Relaxed structures from a DFT study of Pt on Si's site at the 90° Shockley partial in Si (Fd-3m)

They can include metastable forms and reference structures, such as a clean host or a free molecule. Learned potentials proposed many of the starting structures, and made any amorphous part.

The defect in the dipole's cell (PtSi575, charge -1, net moment 1 μB), relaxed in r2SCAN:
576
Lattice="18.8602 -18.9094 0.0129 21.0645 18.9094 -0.0214 0 0 15.3992" pbc="T T T"
Si 19.642 -16.151 0.016
Si 21.83 -15.35 0.018
Si 15.08 -12.988 0.008
Si 21.74 -12.993 0.013
Si 17.299 -12.198 0.013
Si 23.924 -12.164 0.013
Si 10.553 -9.862 0.009
Si 17.266 -9.832 0.011
Si 23.899 -9.823 0.011
Si 19.491 -9.05 0.012
Si 19.521 -6.689 0.014
Si 26.124 -6.701 0.006
Si 8.258 -5.887 0.008
Si 15.071 -5.893 0.005
Si 21.749 -5.901 0.013
Si 28.336 -5.936 0.026
Si 28.373 -3.594 0.041
Si 15.168 -3.527 0.006
Si 21.856 -3.541 0.016
Si 3.675 -2.761 0.019
Si 17.442 -2.754 0.008
Si 24.093 -2.755 0.014
Si 17.742 -0.404 0.017
Si 1.079 0.395 0.03
Si 19.983 0.397 0.002
Si 20.27 2.747 0.011
Si 34.033 2.73 -0.004
Si 7.342 2.789 0.002
Si 13.747 2.896 0.019
Si 29.387 3.414 0.041
Si 22.524 3.535 0.014
Si 15.956 3.609 0.011
Si 36.24 3.557 -0.011
Si 29.381 5.814 0.009
Si 16.017 5.945 0.013
Si 22.626 5.895 0.008
Si 31.62 6.65 -0.011
Si 18.228 6.714 0.007
Si 24.874 6.663 0.012
Si 24.897 9.033 0.004
Si 11.642 9.067 -0.004
Si 18.246 9.061 0.008
Si 13.843 9.843 0.031
Si 20.455 9.849 0.001
Si 27.132 9.819 0.012
Si 20.417 12.206 -0.002
Si 27.102 12.197 0
Si 16.005 12.962 -0.005
Si 22.627 12.992 -0.005
Si 22.53 15.351 -0.007
Si 18.083 16.14 -0.008
Si 30.552 -2.761 0.149
Si 3.345 -0.401 0.081
Si 7.629 0.426 0.071
Si 13.811 12.181 0.067
Si 13.35 0.614 0.265
Si 31.013 -0.446 0.564
Si 11.136 0.616 1.256
Si 33.237 -0.558 1.658
Si 11.718 -3.425 1.806
Si 10.581 2.868 1.762
Si 16.323 -16.143 1.935
Si 18.524 -15.346 1.941
Si 18.424 -12.99 1.936
Si 25.027 -12.96 1.924
Si 13.916 -12.233 1.932
Si 20.63 -12.201 1.937
Si 13.905 -9.848 1.926
Si 20.596 -9.846 1.934
Si 27.187 -9.817 1.911
Si 16.141 -9.052 1.938
Si 29.404 -9.088 1.932
Si 9.433 -9.047 1.938
Si 22.803 -9.05 1.937
Si 29.394 -6.768 1.941
Si 16.171 -6.679 1.942
Si 22.828 -6.702 1.938
Si 9.434 -6.641 1.927
Si 18.416 -5.903 1.94
Si 25.041 -5.925 1.934
Si 11.686 -5.825 1.868
Si 25.124 -3.58 1.941
Si 4.83 -3.539 1.947
Si 18.52 -3.54 1.944
Si 20.77 -2.752 1.936
Si 33.695 -2.846 1.925
Si 14.056 -2.7 1.91
Si 21.053 -0.401 1.919
Si 23.328 0.38 1.874
Si 37.697 0.404 1.913
Si 23.641 2.729 1.924
Si 4.077 2.759 1.933
Si 16.971 2.758 1.94
Si 32.771 3.437 1.902
Si 19.2 3.546 1.937
Si 25.945 3.461 1.923
Si 6.229 3.607 1.905
Si 12.715 3.731 1.924
Si 26.005 5.843 1.922
Si 32.75 5.833 1.909
Si 19.301 5.902 1.932
Si 12.737 6.039 1.933
Si 14.95 6.747 1.937
Si 21.527 6.693 1.93
Si 8.344 6.769 1.865
Si 28.273 9.011 1.933
Si 14.949 9.076 1.948
Si 21.556 9.054 1.927
Si 23.783 9.839 1.925
Si 17.149 9.857 1.931
Si 17.106 12.201 1.928
Si 23.753 12.205 1.923
Si 19.301 12.993 1.922
Si 25.977 13.003 1.924
Si 19.197 15.344 1.914
Si 21.386 16.142 1.914
Si 21.071 18.502 1.923
Si 31.57 -5.954 2.018
Si 27.335 -2.821 1.975
Si 7.054 -2.709 1.955
Si 27.77 -0.507 1.966
Si 14.531 -0.372 2.011
Si 4.478 0.411 2
Si 16.749 0.403 1.964
Si 30.512 2.558 1.955
Si 28.268 6.606 1.951
Si 31.513 -3.615 2.091
Si 6.791 -0.342 2.107
Pt 29.923 0.313 2.432
Si 11.235 -0.342 3.464
Si 34.219 0.345 3.667
Si 9.471 3.684 3.697
Si 26.089 -9.071 3.845
Si 12.777 -9.033 3.844
Si 12.791 -6.633 3.824
Si 10.657 -2.649 3.754
Si 24.308 -0.416 3.828
Si 36.539 -0.41 3.777
Si 26.546 0.313 3.788
Si 1.097 0.402 3.843
Si 33.985 2.715 3.812
Si 13.689 2.784 3.829
Si 22.536 3.532 3.845
Si 36.209 3.533 3.831
Si 22.637 5.897 3.848
Si 9.453 6.009 3.766
Si 31.612 6.625 3.842
Si 24.888 6.669 3.841
Si 24.914 9.047 3.843
Si 27.155 9.847 3.848
Si 20.407 12.195 3.846
Si 27.146 12.242 3.843
Si 22.616 12.982 3.844
Si 22.512 15.339 3.838
Si 18.087 16.153 3.832
Si 19.647 -16.148 3.866
Si 21.833 -15.345 3.869
Si 15.068 -13.009 3.854
Si 21.735 -12.995 3.862
Si 17.29 -12.214 3.86
Si 23.927 -12.197 3.859
Si 10.549 -9.879 3.858
Si 23.89 -9.854 3.859
Si 17.263 -9.849 3.858
Si 19.487 -9.062 3.86
Si 19.519 -6.702 3.86
Si 26.092 -6.745 3.86
Si 28.307 -6.038 3.869
Si 15.053 -5.869 3.864
Si 21.742 -5.91 3.861
Si 8.321 -5.808 3.861
Si 28.317 -3.733 3.888
Si 21.844 -3.555 3.859
Si 34.786 -3.587 3.865
Si 15.126 -3.492 3.871
Si 8.308 -3.392 3.853
Si 3.649 -2.77 3.862
Si 24.067 -2.768 3.859
Si 17.42 -2.741 3.87
Si 3.33 -0.409 3.868
Si 17.725 -0.391 3.925
Si 13.432 0.426 3.903
Si 19.998 0.395 3.876
Si 27.027 2.645 3.871
Si 20.28 2.747 3.857
Si 7.298 2.891 3.857
Si 29.384 3.312 3.911
Si 15.905 3.557 3.859
Si 29.377 5.757 3.886
Si 15.994 5.91 3.86
Si 18.21 6.692 3.854
Si 11.645 6.776 3.854
Si 18.235 9.043 3.85
Si 11.637 9.096 3.862
Si 13.849 9.837 3.874
Si 20.445 9.838 3.851
Si 13.823 12.165 3.9
Si 16.004 12.976 3.857
Si 30.428 -2.812 4.057
Si 7.705 0.601 4.123
Si 29.778 -0.583 4.63
Si 9.909 0.607 5.125
Si 27.622 -0.646 5.616
Si 10.449 2.851 5.629
Si 11.708 -3.436 5.739
Si 33.377 -0.427 5.705
Si 37.684 0.393 5.696
Si 8.358 6.746 5.717
Si 21.093 18.508 5.738
Si 16.3 -16.155 5.78
Si 18.508 -15.36 5.789
Si 18.413 -13.001 5.788
Si 25.025 -12.947 5.797
Si 13.94 -12.208 5.778
Si 20.621 -12.213 5.789
Si 20.584 -9.858 5.788
Si 13.915 -9.832 5.767
Si 27.195 -9.831 5.764
Si 9.43 -9.055 5.783
Si 22.79 -9.069 5.783
Si 29.4 -9.067 5.801
Si 16.15 -9.048 5.781
Si 9.432 -6.652 5.782
Si 16.179 -6.681 5.779
Si 22.806 -6.726 5.788
Si 29.396 -6.747 5.811
Si 25.013 -5.961 5.785
Si 31.596 -5.992 5.847
Si 18.423 -5.905 5.784
Si 11.679 -5.834 5.762
Si 4.815 -3.557 5.777
Si 25.061 -3.632 5.793
Si 18.529 -3.546 5.783
Si 27.261 -2.926 5.796
Si 20.778 -2.752 5.785
Si 33.689 -2.787 5.783
Si 7.024 -2.712 5.769
Si 14.016 -2.695 5.82
Si 21.066 -0.402 5.794
Si 4.318 0.404 5.818
Si 16.591 0.41 5.849
Si 23.306 0.395 5.772
Si 23.616 2.744 5.778
Si 4.081 2.769 5.781
Si 16.959 2.753 5.787
Si 19.195 3.539 5.778
Si 25.9 3.502 5.763
Si 32.854 3.504 5.775
Si 6.238 3.627 5.8
Si 12.662 3.585 5.756
Si 12.706 5.931 5.764
Si 19.299 5.899 5.778
Si 25.985 5.872 5.773
Si 32.785 5.876 5.766
Si 28.246 6.632 5.781
Si 14.916 6.705 5.784
Si 21.529 6.684 5.773
Si 14.932 9.047 5.795
Si 21.556 9.046 5.772
Si 28.264 9.026 5.774
Si 17.14 9.825 5.775
Si 23.783 9.826 5.769
Si 17.109 12.169 5.767
Si 23.748 12.193 5.765
Si 19.298 12.99 5.769
Si 25.97 12.987 5.765
Si 19.201 15.347 5.759
Si 21.393 16.144 5.762
Si 31.563 -3.67 5.894
Si 6.527 -0.377 5.881
Si 14.268 -0.333 5.949
Si 30.639 2.659 5.876
Si 31.195 0.355 6.208
Si 9.814 -0.374 7.311
Si 10.405 -2.683 7.596
Si 26.724 0.323 7.586
Si 34.499 0.364 7.591
Si 9.467 3.674 7.589
Si 9.444 5.996 7.644
Si 19.644 -16.152 7.713
Si 21.831 -15.351 7.717
Si 15.072 -12.999 7.709
Si 21.74 -12.993 7.713
Si 17.293 -12.204 7.714
Si 23.925 -12.164 7.713
Si 10.548 -9.87 7.711
Si 17.262 -9.839 7.711
Si 23.899 -9.823 7.711
Si 12.784 -9.054 7.694
Si 19.486 -9.054 7.712
Si 26.106 -9.042 7.69
Si 12.812 -6.668 7.673
Si 19.516 -6.693 7.715
Si 26.125 -6.703 7.707
Si 8.257 -5.887 7.706
Si 15.068 -5.896 7.706
Si 21.742 -5.905 7.713
Si 28.339 -5.937 7.732
Si 28.38 -3.593 7.742
Si 34.798 -3.628 7.681
Si 8.181 -3.513 7.696
Si 15.166 -3.529 7.706
Si 21.842 -3.545 7.718
Si 3.674 -2.762 7.716
Si 17.44 -2.754 7.708
Si 24.073 -2.758 7.713
Si 17.741 -0.404 7.717
Si 24.42 -0.412 7.663
Si 36.713 -0.409 7.656
Si 1.082 0.394 7.722
Si 19.981 0.398 7.7
Si 20.268 2.748 7.708
Si 27.023 2.683 7.671
Si 34.015 2.703 7.7
Si 7.342 2.788 7.701
Si 13.749 2.896 7.718
Si 29.336 3.422 7.726
Si 22.522 3.537 7.704
Si 36.224 3.546 7.698
Si 15.958 3.61 7.709
Si 29.361 5.818 7.71
Si 16.017 5.948 7.71
Si 22.624 5.897 7.703
Si 31.609 6.637 7.689
Si 11.649 6.739 7.686
Si 18.229 6.713 7.704
Si 24.872 6.665 7.7
Si 24.896 9.034 7.699
Si 11.645 9.06 7.695
Si 18.245 9.061 7.703
Si 13.849 9.829 7.727
Si 20.456 9.848 7.698
Si 27.132 9.816 7.702
Si 20.416 12.204 7.694
Si 27.102 12.195 7.694
Si 16.015 12.946 7.689
Si 22.627 12.99 7.692
Si 22.529 15.35 7.688
Si 18.097 16.135 7.686
Si 3.347 -0.402 7.776
Si 7.629 0.425 7.771
Si 13.822 12.161 7.758
Si 30.592 -2.846 7.858
Si 13.353 0.614 7.965
Si 31.145 -0.608 8.385
Si 11.138 0.616 8.955
Si 33.346 -0.603 9.374
Si 11.718 -3.424 9.505
Si 10.582 2.867 9.461
Si 16.33 -16.146 9.632
Si 18.529 -15.346 9.639
Si 18.426 -12.989 9.635
Si 25.026 -12.962 9.624
Si 13.898 -12.257 9.632
Si 20.633 -12.199 9.636
Si 13.893 -9.864 9.626
Si 20.599 -9.843 9.634
Si 27.188 -9.823 9.611
Si 16.132 -9.063 9.638
Si 29.406 -9.098 9.631
Si 9.431 -9.043 9.636
Si 22.806 -9.044 9.637
Si 29.399 -6.78 9.64
Si 16.165 -6.686 9.642
Si 22.833 -6.694 9.636
Si 9.433 -6.638 9.626
Si 18.411 -5.907 9.64
Si 25.047 -5.912 9.631
Si 11.685 -5.823 9.567
Si 25.134 -3.561 9.636
Si 4.828 -3.541 9.645
Si 18.513 -3.543 9.646
Si 33.744 -2.896 9.63
Si 20.762 -2.752 9.639
Si 14.056 -2.699 9.61
Si 21.038 -0.4 9.628
Si 27.596 -0.436 9.605
Si 23.305 0.388 9.587
Si 37.715 0.403 9.601
Si 23.624 2.737 9.624
Si 4.078 2.757 9.632
Si 16.973 2.76 9.64
Si 32.734 3.38 9.617
Si 19.203 3.547 9.637
Si 25.919 3.484 9.62
Si 6.229 3.605 9.605
Si 12.716 3.73 9.623
Si 32.722 5.797 9.611
Si 19.301 5.903 9.631
Si 25.992 5.861 9.622
Si 12.738 6.037 9.634
Si 28.252 6.629 9.647
Si 14.952 6.744 9.638
Si 21.529 6.692 9.63
Si 8.344 6.765 9.565
Si 28.266 9.027 9.63
Si 14.952 9.072 9.65
Si 21.556 9.054 9.627
Si 23.783 9.836 9.624
Si 17.152 9.851 9.631
Si 17.112 12.194 9.628
Si 23.752 12.203 9.622
Si 19.306 12.988 9.622
Si 25.977 13.001 9.621
Si 19.204 15.339 9.612
Si 21.392 16.14 9.613
Si 21.083 18.5 9.618
Si 31.591 -6.009 9.722
Si 27.351 -2.793 9.667
Si 7.052 -2.709 9.654
Si 14.534 -0.371 9.713
Si 4.475 0.41 9.699
Si 16.753 0.405 9.667
Si 30.382 2.644 9.712
Si 31.569 -3.686 9.786
Si 6.789 -0.343 9.806
Si 29.793 0.339 10.013
Si 11.235 -0.342 11.163
Si 34.286 0.344 11.366
Si 9.471 3.682 11.396
Si 26.09 -9.071 11.542
Si 12.777 -9.03 11.542
Si 12.792 -6.63 11.523
Si 10.656 -2.648 11.453
Si 24.301 -0.405 11.541
Si 36.583 -0.412 11.476
Si 1.096 0.4 11.545
Si 26.524 0.362 11.509
Si 33.998 2.708 11.513
Si 13.69 2.784 11.53
Si 36.219 3.535 11.525
Si 9.453 6.006 11.466
Si 31.612 6.636 11.544
Si 24.912 9.05 11.547
Si 20.408 12.194 11.55
Si 27.144 12.248 11.543
Si 22.617 12.98 11.546
Si 22.512 15.338 11.54
Si 18.102 16.147 11.537
Si 19.652 -16.148 11.564
Si 21.836 -15.345 11.567
Si 15.07 -13.009 11.551
Si 21.737 -12.994 11.561
Si 17.293 -12.212 11.557
Si 23.928 -12.196 11.558
Si 10.549 -9.87 11.556
Si 23.891 -9.853 11.557
Si 17.265 -9.847 11.557
Si 19.489 -9.06 11.558
Si 19.521 -6.7 11.559
Si 26.092 -6.744 11.555
Si 28.306 -6.042 11.56
Si 15.053 -5.868 11.564
Si 21.745 -5.905 11.56
Si 8.32 -5.805 11.56
Si 28.325 -3.736 11.572
Si 34.809 -3.609 11.581
Si 15.126 -3.491 11.572
Si 21.847 -3.549 11.558
Si 8.307 -3.39 11.552
Si 3.65 -2.771 11.563
Si 24.073 -2.76 11.557
Si 17.419 -2.74 11.572
Si 3.33 -0.41 11.57
Si 17.727 -0.39 11.631
Si 13.432 0.427 11.603
Si 20.001 0.397 11.589
Si 20.281 2.749 11.562
Si 26.994 2.693 11.58
Si 7.297 2.89 11.556
Si 22.536 3.534 11.556
Si 15.906 3.558 11.561
Si 29.358 5.827 11.601
Si 15.995 5.911 11.563
Si 22.635 5.899 11.552
Si 18.211 6.692 11.556
Si 24.884 6.672 11.551
Si 11.645 6.772 11.555
Si 18.235 9.043 11.554
Si 11.64 9.092 11.563
Si 13.854 9.826 11.583
Si 20.446 9.837 11.553
Si 27.151 9.855 11.55
Si 13.834 12.151 11.618
Si 16.015 12.96 11.564
Si 30.459 -2.871 11.718
Si 29.328 3.433 11.654
Si 7.703 0.599 11.823
Si 29.9 -0.619 12.203
Si 9.907 0.606 12.825
Si 27.71 -0.619 13.257
Si 10.448 2.85 13.329
Si 11.708 -3.434 13.438
Si 33.435 -0.417 13.387
Si 37.687 0.395 13.412
Si 8.359 6.748 13.416
Si 21.094 18.508 13.446
Si 16.309 -16.152 13.476
Si 18.515 -15.357 13.485
Si 18.417 -12.997 13.486
Si 25.025 -12.946 13.497
Si 13.948 -12.2 13.475
Si 20.625 -12.208 13.487
Si 20.589 -9.852 13.486
Si 13.919 -9.826 13.465
Si 27.195 -9.829 13.463
Si 22.796 -9.061 13.482
Si 29.401 -9.064 13.497
Si 9.43 -9.047 13.483
Si 16.154 -9.044 13.479
Si 16.182 -6.677 13.478
Si 22.816 -6.714 13.485
Si 29.396 -6.743 13.507
Si 9.432 -6.647 13.482
Si 18.426 -5.903 13.483
Si 25.026 -5.944 13.48
Si 11.679 -5.831 13.461
Si 4.814 -3.556 13.479
Si 25.086 -3.609 13.485
Si 18.534 -3.544 13.483
Si 27.296 -2.902 13.478
Si 33.688 -2.783 13.478
Si 7.023 -2.712 13.469
Si 14.015 -2.693 13.52
Si 20.784 -2.75 13.487
Si 21.083 -0.401 13.505
Si 4.316 0.404 13.52
Si 23.333 0.393 13.503
Si 23.621 2.744 13.491
Si 30.646 2.699 13.543
Si 4.081 2.77 13.481
Si 16.959 2.753 13.488
Si 19.195 3.54 13.482
Si 25.904 3.503 13.504
Si 32.871 3.519 13.466
Si 6.238 3.628 13.5
Si 12.661 3.585 13.457
Si 12.705 5.931 13.466
Si 19.299 5.9 13.481
Si 25.986 5.875 13.486
Si 32.793 5.889 13.463
Si 14.916 6.703 13.489
Si 21.529 6.685 13.478
Si 28.239 6.658 13.505
Si 14.933 9.045 13.506
Si 21.556 9.046 13.476
Si 28.26 9.044 13.482
Si 17.141 9.825 13.481
Si 23.783 9.827 13.474
Si 17.11 12.168 13.48
Si 23.748 12.193 13.468
Si 19.299 12.99 13.473
Si 25.97 12.988 13.469
Si 19.203 15.348 13.469
Si 21.394 16.144 13.468
Si 31.593 -5.977 13.55
Si 31.553 -3.648 13.613
Si 6.525 -0.377 13.582
Si 14.266 -0.332 13.649
Si 16.589 0.41 13.551
Si 31.261 0.398 13.773
Si 9.813 -0.374 15.01
Si 10.405 -2.683 15.296
Si 26.865 0.287 15.326
Si 34.478 0.382 15.312
Si 9.467 3.676 15.288
Si 9.444 5.999 15.343
Si 12.789 -9.048 15.393
Si 26.106 -9.04 15.388
Si 12.815 -6.664 15.372
Si 34.777 -3.608 15.393
Si 8.182 -3.513 15.397
Si 24.502 -0.417 15.374
Si 36.695 -0.406 15.368
Si 27.075 2.66 15.385
Si 11.648 6.744 15.386
